Relaxed structures: C2/m Nb6C5(021) on P63/mmc BN(0001)

2 cells of Nb6C5(021) on 14 of BN(0001), with [11-2] along [01-10]; the film is strained by +3.9% and −4.7% in the plane and +0.3% along its normal. The learned potential PET-MAD placed the film on the substrate, for up to three pairs of terminations. DFT then relaxed up to 6 Å on each side of the interface, with the rest of the substrate held and the rest of the film rigid, and the same atoms of each slab alone.

The interface (84 B, 40 C, 84 N and 48 Nb atoms), relaxed in r2SCAN+rVV10:
256
Lattice="-7.5069 -4.3341 0 2.5023 -8.6682 0 0 0 46.08" pbc="T T F"
B -4.988 -11.557 6.904
N -4.988 -10.113 6.903
N -2.486 -10.113 6.903
B -3.737 -9.39 6.904
B -1.235 -9.39 6.904
N -6.239 -7.946 6.903
N -3.737 -7.946 6.903
N -1.235 -7.946 6.903
N 1.268 -7.946 6.903
B -4.988 -7.223 6.904
B -2.486 -7.223 6.904
B 0.017 -7.223 6.904
N -4.988 -5.779 6.903
N -2.486 -5.779 6.903
N 0.017 -5.779 6.903
B -6.239 -5.056 6.904
B -3.737 -5.056 6.904
B -1.235 -5.056 6.904
B 1.268 -5.056 6.904
N -6.239 -3.612 6.903
N -3.737 -3.611 6.903
N -1.235 -3.611 6.903
B -4.988 -2.889 6.904
B -2.486 -2.889 6.904
B 0.017 -2.889 6.904
N -2.486 -1.444 6.903
N 0.016 -1.444 6.903
B -1.234 -0.722 6.904
N -5.014 -11.567 10.227
B -5.014 -10.122 10.227
B -2.512 -10.122 10.227
N -3.763 -9.4 10.227
N -1.261 -9.4 10.227
B -6.265 -7.955 10.227
B -3.763 -7.955 10.227
B -1.261 -7.955 10.227
B 1.242 -7.955 10.227
N -5.014 -7.233 10.227
N -2.512 -7.233 10.227
N -0.01 -7.233 10.227
B -5.014 -5.788 10.227
B -2.512 -5.788 10.227
B -0.01 -5.788 10.227
N -6.266 -5.066 10.227
N -3.763 -5.066 10.227
N -1.261 -5.066 10.227
N 1.241 -5.066 10.227
B -6.265 -3.621 10.227
B -3.763 -3.621 10.227
B -1.261 -3.621 10.227
N -5.014 -2.899 10.227
N -2.512 -2.898 10.227
N -0.01 -2.898 10.227
B -2.512 -1.454 10.227
B -0.01 -1.454 10.227
N -1.261 -0.732 10.227
B -5.005 -11.558 13.595
N -5.005 -10.113 13.595
N -2.502 -10.113 13.595
B -3.753 -9.39 13.595
B -1.251 -9.39 13.595
N -6.256 -7.946 13.595
N -3.753 -7.946 13.595
N -1.251 -7.946 13.595
N 1.251 -7.946 13.595
B -5.005 -7.223 13.595
B -2.502 -7.223 13.595
B 0 -7.223 13.595
N -5.005 -5.779 13.595
N -2.502 -5.779 13.595
N 0 -5.779 13.595
B -6.256 -5.056 13.595
B -3.753 -5.056 13.595
B -1.251 -5.056 13.595
B 1.251 -5.056 13.595
N -6.256 -3.612 13.595
N -3.753 -3.612 13.595
N -1.251 -3.612 13.595
B -5.005 -2.889 13.595
B -2.502 -2.889 13.595
B 0 -2.889 13.595
N -2.502 -1.445 13.595
N 0 -1.445 13.595
B -1.251 -0.722 13.595
N -5.005 -11.558 16.831
B -5.005 -10.113 16.831
B -2.502 -10.113 16.831
N -3.753 -9.39 16.831
N -1.251 -9.39 16.831
B -6.256 -7.946 16.831
B -3.753 -7.946 16.831
B -1.251 -7.946 16.831
B 1.251 -7.946 16.831
N -5.005 -7.223 16.831
N -2.502 -7.223 16.831
N 0 -7.223 16.831
B -5.005 -5.779 16.831
B -2.502 -5.779 16.831
B 0 -5.779 16.831
N -6.256 -5.056 16.831
N -3.753 -5.056 16.831
N -1.251 -5.056 16.831
N 1.251 -5.056 16.831
B -6.256 -3.612 16.831
B -3.753 -3.612 16.831
B -1.251 -3.612 16.831
N -5.005 -2.889 16.831
N -2.502 -2.889 16.831
N 0 -2.889 16.831
B -2.502 -1.445 16.831
B 0 -1.445 16.831
N -1.251 -0.722 16.831
B -5.005 -11.574 20.124
N -5.007 -10.129 20.129
N -2.503 -10.129 20.136
B -3.755 -9.407 20.126
B -1.252 -9.404 20.141
N -6.257 -7.962 20.12
N -3.756 -7.963 20.117
N -1.251 -7.961 20.141
N 1.251 -7.962 20.138
B -5.005 -7.239 20.106
B -2.503 -7.242 20.135
B -0.001 -7.241 20.145
N -5.004 -5.794 20.091
N -2.502 -5.797 20.128
N -0.003 -5.796 20.146
B -6.256 -5.072 20.102
B -3.752 -5.074 20.108
B -1.253 -5.073 20.139
B 1.248 -5.074 20.132
N -6.256 -3.626 20.104
N -3.753 -3.629 20.119
N -1.253 -3.627 20.138
B -5.004 -2.906 20.117
B -2.504 -2.904 20.134
B -0.002 -2.904 20.116
N -2.504 -1.46 20.144
N -0.001 -1.461 20.105
B -1.251 -0.739 20.131
N -6.29 -5.135 23.126
N -5.031 -7.306 23.237
B -5.041 -5.854 23.214
B -6.264 -8.039 23.331
N -3.789 -5.137 23.342
B -6.291 -3.699 23.265
N -5.031 -2.973 23.316
N -5.03 -11.639 23.392
B -5.023 -10.2 23.422
B -2.526 -10.203 23.448
N -3.773 -9.469 23.445
B -3.76 -8.01 23.362
N -2.532 -7.298 23.427
B -2.535 -5.876 23.439
N 1.228 -5.141 23.429
B -3.777 -3.696 23.37
N -2.522 -2.978 23.443
B -0.014 -1.505 23.427
N -1.276 -5.149 23.536
B -1.281 -3.713 23.499
N -0.01 -2.981 23.538
N -1.275 -0.804 23.497
B 1.226 -8.024 23.565
B -0.019 -5.873 23.609
B -2.518 -1.532 23.574
N -1.286 -9.511 23.76
N 0.012 -7.296 23.84
B -1.352 -7.979 24.109
C -1.683 -7.802 25.762
C -6.619 -5.558 25.841
Nb 0.76 -3.172 26.033
Nb -1.73 -9.798 26.086
Nb 0.294 -7.589 26.678
Nb -4.707 -5.418 26.735
C 0.203 -9.662 26.787
C -4.817 -7.494 26.782
C -5.102 -11.677 27.298
Nb -4.903 -9.581 27.343
C -2.586 -5.189 27.31
Nb -2.388 -3.091 27.35
Nb -2.66 -7.36 27.509
Nb -0.165 -0.832 27.553
C -2.825 -9.505 27.943
C -0.295 -3.006 27.9
Nb -0.602 -5.156 28.343
Nb -3.108 -11.65 28.353
C -0.603 -7.287 28.556
C -5.608 -5.115 28.59
Nb -0.892 -9.389 28.892
Nb -5.889 -7.224 28.9
C -5.867 -9.396 29.182
C -3.358 -2.897 29.196
Nb 1.51 -7.148 29.445
Nb -3.482 -4.982 29.466
Nb -3.719 -9.275 30.068
Nb -1.217 -2.772 30.072
C -3.856 -11.358 30.333
C -1.347 -4.86 30.325
Nb -1.346 -7.003 30.654
Nb -6.354 -4.834 30.658
C -1.636 -9.127 30.923
C -6.639 -6.963 30.925
Nb 0.822 -4.758 31.122
Nb -4.183 -2.589 31.13
C 0.621 -6.918 31.506
C -4.384 -4.751 31.506
Nb 0.427 -9.061 31.876
Nb -4.578 -6.894 31.876
C -4.626 -9.027 32.106
C -2.124 -2.525 32.106
Nb -4.905 -11.16 32.333
Nb -2.402 -4.659 32.333
C -2.397 -6.807 32.672
C -7.402 -4.64 32.672
Nb -2.514 -8.871 32.915
Nb -0.012 -2.37 32.915
Nb -0.27 -6.696 33.596
Nb -5.275 -4.529 33.596
C -0.383 -8.761 33.84
C -5.388 -6.595 33.84
Nb -5.395 -8.75 34.185
Nb -2.893 -2.249 34.185
C 1.842 -6.549 34.399
C -3.163 -4.382 34.399
Nb 1.783 -8.69 34.632
Nb -3.221 -6.522 34.632
C -3.41 -8.668 35.008
C -0.908 -2.167 35.008
Nb -3.624 -10.808 35.367
Nb -1.122 -4.307 35.367
C -1.155 -6.456 35.611
C -6.159 -4.289 35.611
Nb -1.408 -8.607 35.792
Nb -6.412 -6.44 35.792
C -1.443 -10.749 36.169
C 1.059 -4.248 36.169
Nb 0.97 -6.338 36.388
Nb -4.035 -4.171 36.388
Nb -4.248 -8.409 37.107
Nb -1.745 -1.908 37.107
C -4.467 -10.536 37.368
C -1.965 -4.034 37.368
Nb -1.87 -6.221 37.578
Nb -6.875 -4.054 37.578
C -2.181 -8.303 38.002
C 0.321 -1.801 38.002
Nb -2.281 -10.472 38.051
Nb 0.221 -3.97 38.051
C 0.057 -6.161 38.572
C -4.947 -3.994 38.572
Nb -0.235 -8.364 38.695
Nb -5.239 -6.197 38.695
C -5.382 -8.298 39.072
C -2.88 -1.797 39.072
Nb -5.491 -10.305 39.178
Nb -2.989 -3.804 39.178

The strained slab of C2/m Nb6C5(021) alone (40 C and 48 Nb atoms), relaxed in r2SCAN+rVV10:
88
Lattice="-7.5069 -4.3341 0 2.5023 -8.6682 0 0 0 26.88" pbc="T T F"
C -1.662 -7.881 6.725
C -6.666 -5.714 6.725
Nb -1.76 -9.815 7.055
Nb 0.742 -3.314 7.055
C 0.165 -9.734 7.748
Nb 0.24 -7.66 7.657
C -4.84 -7.567 7.748
Nb -4.764 -5.493 7.657
C -5.145 -11.763 8.268
Nb -4.927 -9.668 8.304
C -2.642 -5.262 8.268
Nb -2.424 -3.167 8.304
Nb -2.689 -7.417 8.462
Nb -0.187 -0.916 8.462
C -2.852 -9.576 8.886
C -0.35 -3.075 8.886
Nb -3.15 -11.734 9.316
Nb -0.648 -5.233 9.316
C -0.644 -7.36 9.534
C -5.649 -5.193 9.534
Nb -0.925 -9.467 9.853
Nb -5.93 -7.3 9.853
C -5.902 -9.474 10.147
C -3.4 -2.973 10.147
Nb 1.479 -7.221 10.418
Nb -3.526 -5.054 10.418
Nb -3.758 -9.348 11.037
Nb -1.256 -2.847 11.037
C -3.893 -11.435 11.292
C -1.391 -4.934 11.292
Nb -1.389 -7.078 11.618
Nb -6.394 -4.911 11.618
C -1.677 -9.204 11.88
C -6.681 -7.036 11.88
Nb 0.779 -4.832 12.088
Nb -4.226 -2.665 12.088
C 0.579 -6.992 12.466
C -4.426 -4.825 12.466
Nb 0.385 -9.136 12.836
Nb -4.62 -6.969 12.836
C -4.668 -9.101 13.066
C -2.166 -2.6 13.066
Nb -4.946 -11.235 13.293
Nb -2.444 -4.734 13.293
C -2.439 -6.882 13.632
C 0.063 -0.38 13.632
Nb -2.556 -8.946 13.875
Nb -0.054 -2.445 13.875
Nb -0.312 -6.77 14.556
Nb -5.317 -4.603 14.556
C -0.425 -8.836 14.8
C -5.43 -6.669 14.8
Nb -5.437 -8.825 15.145
Nb -2.934 -2.324 15.145
C 1.8 -6.624 15.359
C -3.205 -4.457 15.359
Nb 1.741 -8.764 15.592
Nb -3.263 -6.597 15.592
C -3.452 -8.743 15.968
C -0.949 -2.242 15.968
Nb -3.666 -10.883 16.327
Nb -1.163 -4.382 16.327
C -1.197 -6.531 16.571
C -6.201 -4.364 16.571
Nb -1.449 -8.682 16.753
Nb -6.454 -6.514 16.753
C -1.485 -10.824 17.129
C 1.018 -4.323 17.129
Nb 0.928 -6.413 17.348
Nb -4.076 -4.246 17.348
Nb -4.29 -8.484 18.067
Nb -1.787 -1.982 18.067
C -4.509 -10.611 18.328
C -2.007 -4.109 18.328
Nb -1.912 -6.296 18.538
Nb -6.916 -4.129 18.538
Nb -2.323 -10.546 19.011
C -2.223 -8.377 18.963
Nb 0.179 -4.045 19.011
C 0.28 -1.876 18.963
C 0.015 -6.236 19.532
C -4.989 -4.069 19.532
Nb -0.277 -8.439 19.655
Nb -5.281 -6.272 19.655
C -5.424 -8.373 20.032
C -2.922 -1.872 20.032
Nb -5.533 -10.38 20.138
Nb -3.03 -3.878 20.138
